Relaxed surfaces of Ca2Ti3O8 (C2/m)

Miller indices refer to the conventional cell with roughly a = 11.1 Å, b = 6.1 Å, c = 5.1 Å, beta = 110.2°. A slab's termination, or an adsorbate's site, needn't be the most stable one. Unless it was free, the lattice is the bulk crystal's, which may come from another functional.

A (31-1) slab (8 Ca, 32 O and 12 Ti atoms), relaxed in r2SCAN:
52
Lattice="6.7826 0 0 0.4087 7.8848 0 0 0 26.1476" pbc="T T F"
O 4.664 4.761 7.542
O 0.765 5.418 7.509
O 4.547 7.521 7.886
Ti 5.991 6.09 8.065
Ca 2.376 6.868 8.471
O 6.958 7.744 8.62
Ca 1.269 3.56 8.722
Ti 5.078 0.944 8.825
O 3.381 2.271 8.927
O 5.98 2.633 8.987
Ti 4.502 3.941 9.107
O 2.904 4.96 9.665
O 5.811 5.279 9.72
O 1.97 0.172 10.495
O 4.779 0.714 10.597
Ti 3.012 1.712 10.868
O 1.638 2.975 10.976
O 4.209 3.326 11.276
Ca 6.301 2.328 11.572
Ti 2.792 4.592 11.578
Ca 5.889 6.658 11.597
O 1.183 5.663 11.912
O 3.735 6.121 12.171
Ti 2.242 7.441 12.278
O 0.164 0.4 12.647
O 2.967 1.003 12.652
O 6.531 3.529 13.495
O 2.551 4.131 13.501
Ti 0.882 4.975 13.869
O 6.172 6.296 13.976
O 1.942 6.753 14.235
Ca 3.198 2.204 14.575
Ca 4.018 5.758 14.551
Ti 7.115 7.825 14.57
O 5.29 1.206 14.872
O 1.078 1.557 15.172
Ti 6.487 2.819 15.28
O 4.719 3.818 15.55
O 0.746 4.36 15.652
O 4.096 7.138 16.428
O 7.004 7.457 16.483
Ti 4.997 0.59 17.041
O 3.519 1.899 17.161
O 6.117 2.261 17.221
Ti 4.42 3.588 17.322
Ca 1.447 0.971 17.426
O 2.949 4.673 17.528
Ca 0.749 5.548 17.677
Ti 3.916 6.327 18.083
O 5.36 4.895 18.261
O 2.359 6.998 18.639
O 5.243 7.655 18.606
